Relaxed structures: amorphous Si95Al5 oxynitride with 83% N

A learned potential made each cell by melting and quenching, and DFT then relaxed it at 0 K.

A cell of the glass, with its volume free (Al2N50O10Si41), relaxed in r2SCAN+rVV10:
103
Lattice="10.5229 0 0 0 10.5229 0 0 0 10.5229" pbc="T T T"
N 7.865 9.699 0.312
N 4.987 8.881 0.367
Si 7.113 2.875 0.497
N 4.368 5.066 0.721
N 9.709 5.654 0.762
Si 8.143 6.404 0.847
Si 1.45 8.201 0.812
O 0.072 9.467 0.792
Si 1.257 0.319 0.938
Si 3.026 3.952 1.076
N 8.385 1.873 1.162
N 2.434 9.62 1.195
O 1.653 4.668 1.549
Si 9.013 9.233 1.482
N 5.965 3.166 1.715
Si 4.136 9.546 1.702
Si 0.466 5.697 1.946
Si 5.543 4.863 1.953
N 6.896 5.955 2.013
N 8.703 7.663 1.993
N 4.956 0.382 2.055
N 0.624 1.398 2.183
N 3.211 2.622 2.17
N 1.204 7.287 2.281
Si 4.848 1.951 2.424
Si 9.358 1.478 2.538
N 8.942 10.332 2.764
N 3.897 8.274 3.042
Si 7.523 7.126 3.14
Si 1.973 1.999 3.205
N 4.697 4.808 3.43
N 10.349 5.083 3.433
Si 2.356 7.636 3.478
N 6.768 8.603 3.594
O 2.605 0.648 3.835
N 9.174 2.453 3.947
Si 7.972 9.786 4.046
N 5.107 2.073 4.179
Si 5.213 8.372 4.24
Si 10.442 3.565 4.299
O 1.695 8.919 4.537
N 1.497 2.94 4.618
N 8.017 6.449 4.642
O 7.176 0.497 4.745
Si 5.149 3.659 4.696
Si 4.058 5.707 4.726
N 2.561 6.452 4.694
Si 9.575 5.845 4.773
N 4.73 9.852 4.933
Si 3.013 10.107 4.929
N 9.121 9.173 5.13
Si 5.641 0.783 5.163
N 5.31 6.855 5.153
N 6.613 4.24 5.286
Al 8.053 3.164 5.361
Si 0.173 8.627 5.397
N 0.125 6.931 5.506
N 3.883 4.273 5.714
N 9.562 4.306 5.685
Si 6.724 5.919 5.705
Si 1.573 6.258 6.105
Si 2.452 3.463 6.199
N 2.803 10.38 6.534
N 5.449 1.324 6.81
N 1.406 4.712 6.799
N 0.277 9.35 6.943
Si 9.115 9.477 6.857
O 8.434 0.414 6.952
Si 3.837 0.952 7.291
Si 10.336 4.193 7.257
O 2.032 7.252 7.317
N 7.694 2.858 7.413
N 6.97 6.032 7.426
N 2.848 2.347 7.477
Al 1.945 9.177 7.574
N 10.46 2.504 7.662
O 8.411 8.306 7.673
Si 8.935 1.697 7.773
Si 6.149 2.262 8.173
Si 7.145 7.514 8.315
Si 7.422 4.528 8.365
N 9.341 4.979 8.37
N 5.646 3.872 8.601
N 6.063 8.857 8.656
O 3.753 5.897 8.76
N 3.17 8.711 8.799
N 4.086 0.667 8.984
Si 2.68 7.104 8.955
Si 2.893 1.916 9.228
N 9.326 1.014 9.288
Si 0.16 2.022 9.349
Si 4.538 9.47 9.293
Si 4.361 4.576 9.526
N 6.711 1.669 9.743
N 1.491 1.137 9.933
N 3.133 3.402 9.956
Si 9.493 4.564 10.019
N 7.383 7.158 10.022
N 7.771 4.256 10.145
N 1.516 7.097 10.13
O 0.037 3.361 10.245
Si 6.582 8.674 10.34
Si 8.038 0.786 10.363

A cell of the glass, with its volume free (Al2N46O10Si38), relaxed in r2SCAN+rVV10:
96
Lattice="10.2336 0 0 0 10.2336 0 0 0 10.2336" pbc="T T T"
N 8.899 7.467 0
Si 2.642 2.683 0.107
O 8.592 2.198 0.331
Si 1.009 4.541 0.325
O 4.768 5.285 0.379
Si 4.456 8.083 0.435
O 4.127 2.392 0.739
Si 9.162 5.924 0.792
N 6.206 8.047 0.971
N 1.386 3.071 1.222
O 0.814 0.527 1.447
N 7.714 5.477 1.372
N 5.915 0.554 1.473
N 0.604 5.729 1.518
Si 8.155 1.684 1.895
Si 5.301 2.091 1.922
Si 4.375 5.73 1.907
N 3.856 7.379 1.916
N 6.836 2.804 2.214
Si 6.537 9.319 2.17
N 8.085 10.032 2.536
Si 7.126 4.53 2.557
N 3.071 4.861 2.599
Si 0.882 2.453 2.717
N 3.214 9.902 2.686
Si 1.492 10.089 2.743
N 9.408 2.343 2.881
Si 1.448 5.244 2.903
N 5.493 4.98 3.008
Si 3.988 8.476 3.201
N 4.361 2.317 3.365
N 0.508 8.884 3.408
O 5.572 8.876 3.445
Si 4.181 4.029 3.615
N 1.682 1.314 3.672
Si 3.36 0.989 3.827
Si 8.971 9.156 3.797
N 0.961 3.839 3.917
N 8.168 4.696 3.967
O 1.23 6.322 4.038
Si 9.351 3.529 4.104
O 8.301 7.687 4.218
Si 1.38 7.832 4.46
N 3.104 8.079 4.647
Al 7.919 6.15 5.029
N 3.722 4.355 5.227
N 9.025 10.073 5.23
N 3.826 0.398 5.376
N 9.297 2.891 5.676
Si 2.11 3.883 5.651
N 0.55 7.833 5.923
Si 3.668 8.963 6.007
Si 9.134 1.266 6.193
N 6.385 5.573 6.273
Si 4.959 4.415 6.449
N 1.046 4.899 6.466
Si 10.001 9.26 6.454
Si 4.024 1.633 6.596
N 2.454 2.513 6.702
N 5.082 8.23 6.725
N 5.385 2.785 6.752
N 0.387 0.598 6.917
Si 9.834 4.009 6.868
N 8.985 5.625 6.852
Si 0.389 6.439 6.945
O 2.686 8.833 7.341
N 7.851 1.173 7.393
Si 5.478 6.724 7.35
O 4.472 0.641 7.742
N 4.394 5.382 7.744
N 9.042 8.682 7.72
Si 1.219 1.818 7.792
Si 7.503 5.385 7.757
Si 6.657 2.334 7.893
N 10.136 2.915 8.149
Al 5.06 9.326 8.172
N 7.551 3.769 8.361
N 0.872 6.976 8.453
Si 8.303 10.093 8.454
N 6.741 6.713 8.569
Si 2.242 7.993 8.72
N 6.825 9.461 9.111
Si 10.014 8.32 9.221
N 1.893 1.447 9.336
O 6.08 1.76 9.318
Si 3.735 5.443 9.326
Si 8.945 3.288 9.392
N 3.583 7.162 9.43
N 2.479 4.31 9.629
N 9.472 10.181 9.647
N 1.362 8.913 9.811
N 9.691 4.722 9.858
Si 7.246 7.791 9.865
N 4.35 9.567 9.87
Si 0.832 0.252 10.066
Si 5.734 0.339 10.055

A cell of the glass, with its volume free (Al2N50O10Si41), relaxed in r2SCAN+rVV10:
103
Lattice="10.4341 0 0 0 10.4341 0 0 0 10.4341" pbc="T T T"
N 5.035 6.107 0.11
O 3.569 0.179 0.228
Al 4.184 7.67 0.302
Si 0.341 2.879 0.426
N 7.197 4.438 0.524
Si 6.67 6.111 0.513
N 2.213 6.781 0.537
Si 3.069 2.545 1.059
O 9.361 2.976 1.236
N 3.311 4.284 1.232
O 9.24 5.632 1.234
N 10.363 7.97 1.433
N 1.461 2.151 1.488
Si 9.153 9.342 1.528
Si 8.444 4.265 1.576
N 4.958 8.812 1.679
Si 3.912 10.209 1.784
Si 2.479 5.627 1.916
O 6.857 6.909 1.92
N 3.997 1.498 2.307
Si 10.149 6.482 2.251
N 2.436 9.681 2.494
N 9.957 0.027 2.573
N 0.945 5.233 2.612
Si 6.385 8.313 2.623
Al 1.162 0.726 2.66
N 7.75 9.37 2.657
O 7.857 4.396 3.082
N 3.223 6.548 3.165
Si 2.517 8.23 3.402
N 9.26 6.751 3.663
Si 8.747 10.336 3.749
Si 0.894 4.04 3.854
Si 4.381 1.352 4.015
O 5.184 10.347 3.973
Si 8.576 5.304 4.225
N 1.168 7.917 4.312
N 0.771 2.205 4.428
N 2.565 3.966 4.439
N 6.038 7.921 4.368
N 8.455 1.486 4.475
Si 3.43 5.52 4.602
N 9.829 4.238 4.709
O 3.468 8.565 4.691
N 5.523 2.284 4.804
Si 9.981 7.805 4.796
N 5.087 5.243 4.984
Si 4.976 9.07 4.952
N 9.12 9.274 5.105
Si 9.643 2.567 5.2
N 3.126 1.111 5.302
O 7.567 5.907 5.314
Si 6.113 6.575 5.432
Si 7.08 1.782 5.47
Si 2.165 2.556 5.465
Si 5.471 3.732 5.778
Si 1.711 7.502 5.946
N 7.158 3.433 6.009
N 2.731 6.07 6.133
N 0.095 7.106 6.272
Si 3.134 10.287 6.535
N 4.695 9.453 6.576
N 7.36 0.457 6.666
Si 8.74 9.757 6.697
N 1.908 9.028 6.752
N 9.379 2.8 6.954
N 1.871 3.187 7.077
N 4.394 3.719 7.134
Si 8.21 4.083 7.188
N 6.039 7.073 7.172
Si 2.963 4.683 7.271
N 9.958 0.247 7.545
N 8.745 5.67 7.558
Si 9.768 6.964 7.732
N 8.737 8.382 7.804
Si 5.261 8.508 7.88
N 2.355 0.539 8.032
Si 0.953 9.833 7.98
Si 6.599 0.748 8.209
N 5.03 1.155 8.154
Si 7.184 6.137 8.189
Si 9.347 1.718 8.299
N 6.922 4.442 8.309
Si 1.753 2.189 8.52
Si 4.41 2.594 8.595
O 6.548 9.465 8.703
N 2.967 5.192 8.901
N 7.689 1.893 9.048
N 0.428 6.82 9.095
N 4.047 8.539 9.077
N 0.228 2.078 9.334
Si 7.956 8.617 9.339
Si 3.009 9.869 9.367
N 2.956 2.529 9.637
Si 6.846 3.426 9.629
N 1.364 9.322 9.607
Si 1.544 5.656 9.687
N 7.366 7.03 9.653
N 5.18 3.344 9.9
Si 4.175 4.713 10.213
O 0.777 4.388 10.337
Si 0.841 7.914 10.427
N 8.747 9.559 10.383

A cell of the glass, with its volume free (Al3N47O10Si38), relaxed in r2SCAN+rVV10:
98
Lattice="10.3313 0 0 0 10.3313 0 0 0 10.3313" pbc="T T T"
Si 1.662 3.698 0.108
Si 8.351 7.115 0.078
Si 6.997 3.018 0.19
N 9.017 5.526 0.155
Si 0.648 8.261 0.166
N 8.212 0.23 0.354
Si 1.686 0.788 0.357
N 3.372 0.724 0.827
N 5.906 9.877 0.867
N 3.113 3.547 1.028
Si 4.185 9.443 1.02
O 2.512 6.324 1.143
N 8.448 2.967 1.218
O 0.556 4.061 1.248
Si 3.77 5.187 1.189
N 5.778 2.623 1.34
Si 4.073 2.185 1.442
O 0.508 0.897 1.48
Si 9.326 4.467 1.485
Si 7.412 9.408 1.546
N 7.992 7.814 1.631
Al 9.154 1.261 1.658
N 0.468 8.061 1.8
N 3.67 8.621 2.509
Si 2.902 6.997 2.598
N 4.27 5.869 2.66
Si 9.394 8.307 2.666
N 8.486 9.991 2.842
N 9.098 5.286 3.016
N 4.33 1.928 3.142
Si 5.944 2.55 3.074
N 6.243 4.094 3.621
N 1.786 6.418 3.791
N 7.092 1.652 4
Si 5.154 5.405 4.002
Si 0.07 6.076 3.967
Si 7.652 5.029 4.09
Si 4.26 9.005 4.125
N 6 9.3 4.077
O 1.76 1.715 4.216
Si 7.364 10.286 4.198
N 9.629 7.707 4.315
Si 3.379 1.481 4.448
N 6.596 6.298 4.417
N 3.394 10.177 4.98
N 0.546 4.817 5.136
N 4.209 7.606 5.146
N 3.874 4.911 5.184
Si 2.167 5.454 5.198
Al 6.087 7.776 5.182
N 9.625 2.156 5.282
Si 7.94 2.482 5.25
Si 0.721 1.311 5.419
N 8.268 4.164 5.429
N 8.365 10.016 5.591
Si 9.67 8.844 5.671
N 3.951 2.269 5.817
N 0.782 9.912 5.859
Si 9.874 3.774 6.018
Si 4.468 3.792 6.337
Si 2.499 9.84 6.415
N 2.025 6.241 6.715
Si 3.554 7.132 6.688
N 7.365 1.88 6.772
N 1.318 2.222 6.794
O 5.991 3.955 6.841
O 6.386 8.001 6.826
O 9.058 8.096 7.036
Si 8.22 0.497 7.119
Si 2.974 2.147 7.23
N 2.949 8.563 7.373
O 2.982 0.581 7.653
N 9.764 3.556 7.83
Si 7.575 8.09 7.841
Si 6.722 2.947 7.922
N 3.746 3.498 7.905
N 4.359 6.275 7.894
O 9.889 5.959 8.125
N 9.622 0.717 8.196
Si 0.322 2.137 8.218
Si 1.192 6.024 8.214
N 7.478 9.795 8.394
Si 3.715 4.95 8.804
Si 8.982 4.754 8.869
Si 2.717 8.647 9.036
N 7.442 4.009 9.081
N 1.962 4.863 9.201
N 7.115 7.214 9.236
O 1.524 7.369 9.234
N 6.337 1.879 9.272
Si 9.056 9.895 9.326
Al 5.254 6.939 9.375
N 1.299 2.171 9.653
N 9.469 8.317 9.723
Si 6.656 0.327 9.793
N 1.551 9.613 9.895
N 4.111 8.43 9.952
N 4.734 5.314 10.161
